Relaxed crystal structures

YNiPb (P63mc), relaxed in r2SCAN:
{"group": "P6_3mc", "cell": {"a": 4.527, "c": 7.267}, "sites": [["Y", "2a", 0, 0, 0], ["Ni", "2b", "1/3", "2/3", 0.1836], ["Pb", "2b", "1/3", "2/3", 0.7644]]}
